Relaxed structures: Cmcm ZrSi2(010) on Im-3 IrAs3(100)

5 cells of ZrSi2(010) on 1 of IrAs3(100), with [10-2] along [001]; the film is strained by +3.7% and +3.1% in the plane and −2.1% along its normal. The learned potential PET-MAD placed the film on the substrate, for up to three pairs of terminations. DFT then relaxed up to 6 Å on each side of the interface, with the rest of the substrate held and the rest of the film rigid, and the same atoms of each slab alone.

The strained slab of Cmcm ZrSi2(010) alone (40 Si and 20 Zr atoms), relaxed in r2SCAN+rVV10:
60
Lattice="8.4924 0 0 0 8.4924 0 0 0 25.6" pbc="T T F"
Zr 2.94 1.119 6.72
Zr 8.036 2.817 6.719
Zr 4.638 4.516 6.72
Zr 1.241 6.215 6.719
Zr 6.337 7.912 6.72
Si 0.392 0.27 6.996
Si 5.488 1.968 7.009
Si 2.091 3.667 7.009
Si 7.186 5.365 7.008
Si 3.789 7.063 7.008
Si 7.189 1.118 8.715
Si 3.791 2.817 8.717
Si 0.393 4.516 8.717
Si 5.489 6.214 8.717
Si 2.091 7.913 8.716
Zr 4.64 0.27 9.556
Zr 1.243 1.969 9.556
Zr 6.339 3.666 9.556
Zr 2.941 5.365 9.556
Zr 8.037 7.063 9.556
Si 0.395 0.272 11.645
Si 2.942 1.117 11.639
Si 5.49 1.97 11.645
Si 8.037 2.815 11.639
Si 2.093 3.669 11.645
Si 4.64 4.514 11.639
Si 7.189 5.367 11.645
Si 1.243 6.212 11.639
Si 3.792 7.066 11.645
Si 6.339 7.911 11.639
Zr 7.19 1.118 13.746
Zr 3.793 2.817 13.746
Zr 0.396 4.515 13.746
Zr 5.491 6.213 13.746
Zr 2.094 7.912 13.746
Si 4.64 0.27 14.506
Si 1.243 1.969 14.506
Si 6.339 3.667 14.506
Si 2.942 5.365 14.506
Si 8.037 7.064 14.506
Si 2.942 1.119 16.045
Si 8.038 2.818 16.045
Si 4.641 4.516 16.045
Si 1.244 6.215 16.045
Si 6.339 7.913 16.045
Zr 0.392 0.269 16.738
Zr 5.488 1.967 16.738
Zr 2.091 3.665 16.738
Zr 7.186 5.364 16.738
Zr 3.789 7.062 16.738
Si 4.629 0.272 18.866
Si 7.193 1.115 18.863
Si 1.232 1.971 18.866
Si 3.796 2.813 18.863
Si 6.328 3.669 18.866
Si 0.399 4.512 18.863
Si 2.931 5.368 18.866
Si 5.494 6.21 18.863
Si 8.026 7.066 18.866
Si 2.098 7.909 18.863

The interface (72 As, 24 Ir, 40 Si and 20 Zr atoms), relaxed in r2SCAN+rVV10:
156
Lattice="8.4924 0 0 0 8.4924 0 0 0 51.84" pbc="T T F"
As 1.118 2.925 6.513
As 7.367 2.917 6.51
As 3.045 8.484 7.865
As 5.441 8.483 7.858
As 4.245 5.404 8.163
As 4.245 3.113 8.251
Ir 2.13 2.113 8.653
Ir 6.36 2.111 8.651
Ir 2.17 6.413 8.754
Ir 6.319 6.414 8.754
As 8.49 1.237 9.464
As 1.257 4.259 9.478
As 7.232 4.261 9.477
As 8.491 7.278 9.465
As 3.011 1.284 10.783
As 5.48 1.284 10.782
As 3.004 7.226 10.789
As 5.486 7.225 10.789
As 0 1.233 12.049
As 1.282 4.242 11.967
As 7.21 4.243 11.967
As 0 7.26 12.049
Ir 2.123 2.123 12.88
Ir 6.369 2.123 12.88
Ir 2.123 6.369 12.88
Ir 6.369 6.369 12.88
As 4.246 3.013 13.71
As 4.246 5.479 13.71
As 2.953 0 13.77
As 5.539 0 13.77
As 1.233 2.953 15.003
As 7.26 2.953 15.003
As 1.233 5.539 15.003
As 7.26 5.539 15.003
As 2.953 0 16.236
As 5.539 0 16.236
As 4.246 3.013 16.296
As 4.246 5.479 16.296
Ir 2.123 2.123 17.126
Ir 6.369 2.123 17.126
Ir 2.123 6.369 17.126
Ir 6.369 6.369 17.126
As 0 1.233 17.956
As 1.293 4.246 18.016
As 7.199 4.246 18.016
As 0 7.26 17.956
As 3.013 1.293 19.249
As 5.479 1.293 19.249
As 3.013 7.199 19.249
As 5.479 7.199 19.249
As 0 1.233 20.542
As 1.293 4.246 20.482
As 7.199 4.246 20.482
As 0 7.26 20.542
Ir 2.123 2.123 21.372
Ir 6.369 2.123 21.372
Ir 2.123 6.369 21.372
Ir 6.369 6.369 21.372
As 4.246 3.013 22.202
As 4.246 5.479 22.202
As 2.953 0 22.262
As 5.539 0 22.262
As 1.233 2.953 23.495
As 7.26 2.953 23.495
As 1.233 5.539 23.495
As 7.26 5.539 23.495
As 2.953 0 24.728
As 5.539 0 24.728
As 4.246 3.013 24.788
As 4.246 5.479 24.788
Ir 2.123 2.123 25.618
Ir 6.369 2.123 25.618
Ir 2.123 6.369 25.618
Ir 6.369 6.369 25.618
As 0 1.228 26.444
As 0 7.264 26.443
As 1.283 4.244 26.506
As 7.21 4.248 26.505
As 3.014 1.287 27.741
As 5.485 1.304 27.74
As 3.007 7.189 27.74
As 5.478 7.207 27.74
As 0.012 1.227 29.012
As 1.289 4.199 28.966
As 7.203 4.293 28.964
As 8.482 7.265 29.011
Ir 2.157 2.061 29.797
Ir 6.38 2.148 29.785
Ir 2.113 6.344 29.785
Ir 6.336 6.43 29.795
As 4.218 3.018 30.599
As 4.275 5.476 30.598
As 5.694 0.01 30.875
As 2.803 8.482 30.876
As 7.071 3.458 31.838
As 1.422 5.042 31.84
Si 1.744 0.919 32.775
Si 6.747 7.583 32.783
Si 5.056 2.57 32.897
Si 3.438 5.929 32.897
Si 0 4.25 33.601
Zr 4.246 0.004 33.719
Zr 7.691 1.569 33.774
Zr 2.609 3.367 33.762
Zr 5.884 5.133 33.763
Zr 0.802 6.931 33.773
Si 5.938 0.834 35.846
Si 6.785 3.395 35.844
Si 1.708 5.106 35.844
Si 2.554 7.665 35.846
Si 0 0.004 35.884
Si 3.431 1.676 35.852
Si 0.866 2.509 35.866
Si 4.246 4.25 35.872
Si 7.626 5.99 35.866
Si 5.061 6.824 35.852
Zr 1.698 0.853 37.987
Zr 5.095 2.552 37.987
Zr 0 4.25 37.987
Zr 3.397 5.949 37.987
Zr 6.794 7.647 37.987
Si 4.247 0.002 38.747
Si 7.644 1.701 38.747
Si 2.549 3.399 38.747
Si 5.946 5.098 38.747
Si 0.85 6.796 38.747
Si 0.004 0.003 40.263
Si 3.401 1.702 40.263
Si 6.798 3.4 40.263
Si 1.702 5.099 40.263
Si 5.099 6.797 40.263
Zr 5.947 0.853 41.026
Zr 0.851 2.551 41.026
Zr 4.248 4.25 41.026
Zr 7.645 5.949 41.026
Zr 2.55 7.647 41.026
Si 4.25 0.009 43.169
Si 1.7 0.853 43.161
Si 7.647 1.707 43.169
Si 5.097 2.551 43.161
Si 2.551 3.406 43.169
Si 0.001 4.25 43.161
Si 5.948 5.104 43.169
Si 3.398 5.948 43.161
Si 0.853 6.803 43.169
Si 6.795 7.647 43.161
Zr 8.491 0.001 45.257
Zr 3.395 1.7 45.257
Zr 6.792 3.398 45.257
Zr 1.697 5.097 45.257
Zr 5.094 6.795 45.257
Si 5.942 0.849 45.681
Si 0.847 2.547 45.681
Si 4.244 4.246 45.681
Si 7.641 5.944 45.681
Si 2.545 7.643 45.681

The strained slab of Cmcm ZrSi2(010) alone (40 Si and 20 Zr atoms), relaxed in r2SCAN+rVV10:
60
Lattice="8.4924 0 0 0 8.4924 0 0 0 25.6" pbc="T T F"
Si 1.7 0.848 6.643
Si 5.098 2.546 6.648
Si 6.793 7.641 6.644
Si 0.001 4.244 6.658
Si 3.396 5.944 6.653
Zr 4.247 -0.001 7.084
Zr 7.645 1.694 7.083
Zr 2.551 3.394 7.083
Zr 5.944 5.094 7.083
Zr 0.848 6.795 7.083
Si 0.003 0 9.169
Si 5.946 0.846 9.177
Si 3.401 1.699 9.169
Si 0.85 2.546 9.176
Si 6.798 3.397 9.167
Si 4.247 4.244 9.177
Si 1.701 5.096 9.167
Si 7.645 5.941 9.176
Si 5.098 6.794 9.168
Si 2.55 7.64 9.177
Zr 1.702 0.848 11.291
Zr 5.099 2.547 11.291
Zr 0.003 4.245 11.291
Zr 3.4 5.944 11.291
Zr 6.797 7.642 11.291
Si 7.648 1.696 12.051
Si 2.552 3.394 12.051
Si 5.949 5.093 12.051
Si 0.854 6.791 12.051
Si 4.25 8.49 12.051
Si 3.404 1.697 13.567
Si 6.801 3.396 13.567
Si 1.705 5.094 13.567
Si 5.102 6.793 13.567
Si 0.007 8.491 13.567
Zr 5.95 0.848 14.33
Zr 0.854 2.547 14.33
Zr 4.251 4.245 14.33
Zr 7.648 5.944 14.33
Zr 2.553 7.642 14.33
Si 4.253 0.004 16.473
Si 1.703 0.848 16.465
Si 7.65 1.703 16.473
Si 5.1 2.546 16.465
Si 2.555 3.401 16.473
Si 0.004 4.245 16.465
Si 5.952 5.1 16.473
Si 3.401 5.943 16.465
Si 0.856 6.798 16.473
Si 6.798 7.642 16.465
Zr 3.399 1.695 18.561
Zr 6.796 3.393 18.561
Zr 1.7 5.092 18.561
Zr 5.097 6.79 18.561
Zr 0.002 8.489 18.561
Si 5.945 0.844 18.985
Si 0.85 2.542 18.985
Si 4.247 4.241 18.985
Si 7.644 5.939 18.985
Si 2.548 7.638 18.985

The interface (72 As, 24 Ir, 40 Si and 20 Zr atoms), relaxed in r2SCAN+rVV10:
156
Lattice="8.4924 0 0 0 8.4924 0 0 0 51.84" pbc="T T F"
As 1.118 2.925 6.565
As 7.367 2.917 6.562
As 3.045 8.484 7.918
As 5.441 8.483 7.911
As 4.245 5.404 8.215
As 4.245 3.113 8.303
Ir 2.13 2.113 8.706
Ir 6.36 2.111 8.704
Ir 2.17 6.413 8.807
Ir 6.319 6.414 8.807
As 8.49 1.237 9.517
As 1.257 4.259 9.53
As 7.232 4.261 9.529
As 8.491 7.278 9.517
As 3.011 1.284 10.835
As 5.48 1.284 10.835
As 3.004 7.226 10.841
As 5.486 7.225 10.841
As 1.282 4.242 12.019
As 7.21 4.243 12.019
As 0 1.233 12.102
As 0 7.26 12.102
Ir 2.123 2.123 12.932
Ir 6.369 2.123 12.932
Ir 2.123 6.369 12.932
Ir 6.369 6.369 12.932
As 2.953 0 13.822
As 5.539 0 13.822
As 4.246 3.013 13.762
As 4.246 5.479 13.762
As 1.233 2.953 15.055
As 7.26 2.953 15.055
As 1.233 5.539 15.055
As 7.26 5.539 15.055
As 2.953 0 16.288
As 5.539 0 16.288
As 4.246 3.013 16.348
As 4.246 5.479 16.348
Ir 2.123 2.123 17.178
Ir 6.369 2.123 17.178
Ir 2.123 6.369 17.178
Ir 6.369 6.369 17.178
As 0 1.233 18.008
As 0 7.26 18.008
As 1.293 4.246 18.068
As 7.199 4.246 18.068
As 3.013 1.293 19.301
As 5.479 1.293 19.301
As 3.013 7.199 19.301
As 5.479 7.199 19.301
As 1.293 4.246 20.534
As 7.199 4.246 20.534
As 0 1.233 20.594
As 0 7.26 20.594
Ir 2.123 2.123 21.424
Ir 6.369 2.123 21.424
Ir 2.123 6.369 21.424
Ir 6.369 6.369 21.424
As 2.953 0 22.315
As 5.539 0 22.315
As 4.246 3.013 22.255
As 4.246 5.479 22.255
As 1.233 2.953 23.548
As 7.26 2.953 23.548
As 1.233 5.539 23.548
As 7.26 5.539 23.548
As 2.953 0 24.781
As 5.539 0 24.781
As 4.246 3.013 24.841
As 4.246 5.479 24.841
Ir 2.123 2.123 25.671
Ir 6.369 2.123 25.671
Ir 2.123 6.369 25.671
Ir 6.369 6.369 25.671
As 8.485 1.233 26.509
As 0.003 7.267 26.47
As 1.274 4.246 26.555
As 7.193 4.237 26.607
As 3.029 1.299 27.787
As 5.508 1.315 27.837
As 3.047 7.21 27.757
As 5.494 7.213 27.775
As 1.318 4.208 29.004
As 0.047 7.243 29.007
As 0 1.201 29.113
As 7.243 4.183 29.12
Ir 2.141 2.071 29.837
Ir 2.19 6.335 29.819
Ir 6.425 6.362 29.838
Ir 6.37 2.055 30.055
As 4.326 5.448 30.698
As 4.209 2.997 30.767
As 5.473 8.408 30.846
As 2.949 8.488 30.817
As 1.329 5.374 31.835
As 7.54 5.888 31.908
Si 6.981 2.035 32.447
Si 0.699 1.365 32.98
Si 5.72 0.016 33.218
Si 2.957 0.36 33.211
Si 3.925 3.115 33.214
Si 4.525 5.581 33.201
Si 1.562 3.54 33.301
Si 7.911 7.716 33.33
Si 6.593 4.317 33.362
Si 2.332 6.578 33.56
Zr 8.071 3.044 35.217
Zr 4.57 1.356 35.257
Zr 6.251 6.477 35.297
Zr 1.197 8.202 35.325
Zr 2.965 4.722 35.414
Si 7.139 0.534 36.033
Si 5.493 3.891 36.035
Si 0.352 5.603 36.006
Si 2.076 2.211 36.066
Si 3.767 7.308 36.076
Si 2.919 0.512 37.567
Si 6.316 2.211 37.567
Si 1.22 3.909 37.567
Si 4.617 5.608 37.567
Si 8.014 7.306 37.567
Zr 0.369 1.362 38.33
Zr 3.766 3.061 38.33
Zr 7.163 4.759 38.33
Zr 2.068 6.457 38.33
Zr 5.465 8.156 38.33
Si 7.164 0.512 40.436
Si 4.612 1.36 40.43
Si 2.069 2.21 40.436
Si 8.009 3.059 40.43
Si 5.466 3.909 40.436
Si 2.914 4.757 40.43
Si 0.37 5.607 40.436
Si 6.311 6.456 40.43
Si 3.767 7.306 40.436
Si 1.215 8.154 40.43
Zr 2.915 0.513 42.518
Zr 6.312 2.212 42.518
Zr 1.216 3.91 42.518
Zr 4.613 5.609 42.518
Zr 8.01 7.307 42.518
Si 0.368 1.36 43.363
Si 3.765 3.059 43.363
Si 7.162 4.757 43.363
Si 2.067 6.456 43.363
Si 5.464 8.154 43.363
Si 4.61 1.363 45.054
Si 8.007 3.061 45.054
Si 2.911 4.76 45.054
Si 6.308 6.458 45.054
Si 1.213 8.156 45.054
Zr 7.16 0.513 45.341
Zr 2.065 2.212 45.341
Zr 5.462 3.91 45.341
Zr 0.366 5.609 45.341
Zr 3.763 7.307 45.341

The strained slab of Cmcm ZrSi2(010) alone (40 Si and 20 Zr atoms), relaxed in r2SCAN+rVV10:
60
Lattice="8.4924 0 0 0 8.4924 0 0 0 25.6" pbc="T T F"
Si 4.365 6.039 6.23
Si 0.432 1.025 6.846
Si 6.439 1.729 6.819
Si 3.261 2.832 6.838
Si 2.88 0.495 6.892
Si 1.291 4.037 6.888
Si 8.245 7.27 6.878
Si 5.181 8.222 6.886
Si 2.026 6.338 6.952
Si 5.332 3.915 7.092
Zr 8.042 2.942 8.815
Zr 6.337 6.455 8.828
Zr 4.608 1.354 9.044
Zr 2.995 4.717 9.027
Zr 1.277 8.107 9.102
Si 7.2 0.465 9.609
Si 2.075 2.188 9.632
Si 0.38 5.542 9.553
Si 3.816 7.276 9.64
Si 5.548 3.896 9.705
Si 2.943 0.469 11.186
Si 6.34 2.167 11.186
Si 1.245 3.866 11.186
Si 4.641 5.564 11.186
Si 8.038 7.263 11.186
Zr 0.394 1.318 11.949
Zr 3.79 3.017 11.949
Zr 7.187 4.715 11.949
Zr 2.092 6.414 11.949
Zr 5.489 8.112 11.949
Si 4.637 1.317 14.049
Si 8.034 3.015 14.049
Si 2.938 4.713 14.049
Si 6.335 6.412 14.049
Si 1.24 8.111 14.049
Si 7.189 0.468 14.055
Si 2.093 2.167 14.055
Si 5.49 3.865 14.055
Si 0.395 5.564 14.055
Si 3.792 7.262 14.055
Zr 2.939 0.47 16.137
Zr 6.336 2.168 16.137
Zr 1.241 3.867 16.137
Zr 4.638 5.565 16.137
Zr 8.035 7.264 16.137
Si 0.393 1.317 16.982
Si 3.79 3.015 16.982
Si 7.187 4.713 16.982
Si 2.091 6.412 16.982
Si 5.488 8.111 16.982
Si 4.634 1.319 18.673
Si 8.031 3.017 18.673
Si 2.936 4.716 18.673
Si 6.333 6.414 18.673
Si 1.237 8.113 18.673
Zr 7.184 0.47 18.96
Zr 2.089 2.168 18.96
Zr 5.486 3.867 18.96
Zr 0.39 5.565 18.96
Zr 3.787 7.264 18.96
